Relaxed structures: Pca21 HfO2(110) on Cmcm MgTi2O5(001)

2 cells of HfO2(110) on 4 of MgTi2O5(001), with [1-10] along [100]; the film is strained by +3.1% and −3.7% in the plane and +0.3% along its normal. The learned potential PET-MAD placed the film on the substrate, for up to three pairs of terminations. DFT then relaxed up to 6 Å on each side of the interface, with the rest of the substrate held and the rest of the film rigid, and the same atoms of each slab alone.

The strained slab of Pca21 HfO2(110) alone (40 Hf and 80 O atoms), relaxed in r2SCAN+rVV10:
120
Lattice="-7.4632 0 0 0 -9.7051 0 0 0 32" pbc="T T F"
O -2.432 -8.939 6.953
O -2.432 -4.086 6.953
Hf -4.239 -8.451 7.744
Hf -4.239 -3.599 7.744
O -7 -5.567 7.769
O -7.001 -0.714 7.769
Hf -0.699 -8.884 7.925
Hf -0.699 -4.032 7.925
O -6.25 -7.952 8.037
O -3.628 -6.674 8.029
O -6.25 -3.1 8.038
O -3.628 -1.822 8.029
O -1.135 -7.527 9.415
O -1.135 -2.674 9.415
O -3.885 -9.223 9.482
O -3.885 -4.371 9.482
Hf -6.774 -6.409 9.573
O -1.238 -5.111 9.647
Hf -6.774 -1.556 9.573
O -1.238 -0.258 9.647
Hf -2.936 -6.301 9.88
Hf -2.936 -1.448 9.88
O -4.931 -6.878 10.39
O -4.931 -2.025 10.39
O -6.47 -9.374 10.652
O -6.47 -4.521 10.652
Hf -1.024 -8.726 11.31
Hf -1.024 -3.873 11.31
Hf -4.692 -8.738 11.402
Hf -4.692 -3.885 11.402
O -2.738 -7.539 11.577
O -7.41 -6.972 11.618
O -2.738 -2.687 11.577
O -7.409 -2.119 11.618
O -2.94 -5.096 11.681
O -2.94 -0.243 11.681
O -0.453 -9.407 13.108
O -4.979 -7.539 13.072
O -0.453 -4.555 13.108
O -4.979 -2.687 13.072
O -5.116 -5.122 13.204
O -5.116 -0.269 13.204
Hf -3.216 -6.34 13.343
Hf -3.216 -1.487 13.343
Hf -6.826 -6.327 13.461
Hf -6.826 -1.475 13.461
O -1.381 -6.967 13.979
O -1.381 -2.114 13.979
O -2.917 -9.383 14.388
O -2.917 -4.531 14.388
Hf -4.927 -8.753 14.912
Hf -4.927 -3.9 14.912
Hf -1.073 -8.764 15.031
Hf -1.073 -3.912 15.031
O -6.648 -7.555 15.167
O -6.648 -2.702 15.167
O -3.855 -6.969 15.263
O -6.785 -5.118 15.299
O -3.855 -2.117 15.263
O -6.785 -0.265 15.299
O -4.336 -9.407 16.736
O -1.399 -7.539 16.7
O -4.336 -4.555 16.736
O -1.399 -2.687 16.7
O -1.536 -5.122 16.832
O -1.536 -0.269 16.832
Hf -7.099 -6.34 16.971
Hf -7.099 -1.487 16.971
Hf -3.246 -6.327 17.089
Hf -3.246 -1.475 17.089
O -5.264 -6.967 17.607
O -5.264 -2.114 17.607
O -6.801 -9.383 18.016
O -6.801 -4.531 18.016
Hf -1.347 -8.753 18.54
Hf -1.347 -3.9 18.54
Hf -4.957 -8.764 18.659
Hf -4.957 -3.912 18.659
O -3.068 -7.555 18.795
O -3.068 -2.702 18.795
O -0.275 -6.969 18.891
O -3.204 -5.118 18.927
O -0.275 -2.117 18.891
O -3.204 -0.265 18.927
O -5.241 -7.523 20.326
O -5.241 -2.671 20.326
O -0.782 -9.405 20.387
O -5.44 -5.112 20.43
O -0.782 -4.553 20.387
O -5.44 -0.259 20.43
Hf -3.488 -6.311 20.598
Hf -3.488 -1.459 20.598
Hf -7.162 -6.292 20.692
Hf -7.162 -1.439 20.692
O -1.713 -6.961 21.344
O -1.713 -2.108 21.344
O -3.243 -9.318 21.635
O -3.243 -4.465 21.635
Hf -5.242 -8.721 22.119
Hf -5.242 -3.868 22.119
Hf -1.4 -8.825 22.436
O -6.941 -7.532 22.358
Hf -1.4 -3.973 22.436
O -6.941 -2.679 22.358
O -4.286 -6.805 22.525
O -4.286 -1.953 22.525
O -7.053 -5.094 22.589
O -7.053 -0.241 22.589
O -4.579 -9.091 23.986
O -1.931 -5.524 24.002
O -4.579 -4.238 23.986
O -1.931 -0.672 24.002
Hf -0.021 -6.455 24.083
Hf -0.021 -1.602 24.083
O -1.171 -7.997 24.24
O -1.171 -3.145 24.24
Hf -3.949 -6.01 24.26
Hf -3.949 -1.157 24.26
O -5.752 -6.509 25.061
O -5.752 -1.656 25.061
